Relaxed structures: PtAl with Ni on 2 of 12 Pt sites and Ga on 2 of 12 Al sites

The cell and atoms relaxed within their starting symmetry. The learned potential PET-MAD chose the sites of any additives.

The crystal (Al10Ga2Ni2Pt10), relaxed in r2SCAN:
24
Lattice="6.8505 0.0025 -0.0028 -3.4231 5.9358 -0.0032 -0.0034 -0.0065 8.3828" pbc="T T T"
Al 2.777 2.326 0.426
Al -1.685 4.209 0.428
Al 2.341 5.337 0.418
Ni 0.001 5.928 1.243
Al 0.001 1.985 1.496
Pt 1.686 3.799 2.339
Pt -2.705 5.533 2.339
Pt 4.439 2.544 2.36
Ga 5.098 0.264 3.249
Ga 2.372 1.346 3.236
Al -0.642 4.332 3.206
Pt -0.038 1.989 4.107
Al 3.439 3.926 4.267
Ni 4.11 1.579 5.182
Pt 1.035 4.585 5.176
Pt -1.681 5.733 5.177
Al 6.175 0.384 6.018
Al 1.74 2.218 6.016
Al -1.077 3.307 6.017
Pt 3.44 3.924 6.821
Al 3.435 0.014 7.105
Pt 1.071 0.596 7.977
Pt 5.104 1.728 7.951
Pt 0.651 3.596 7.969
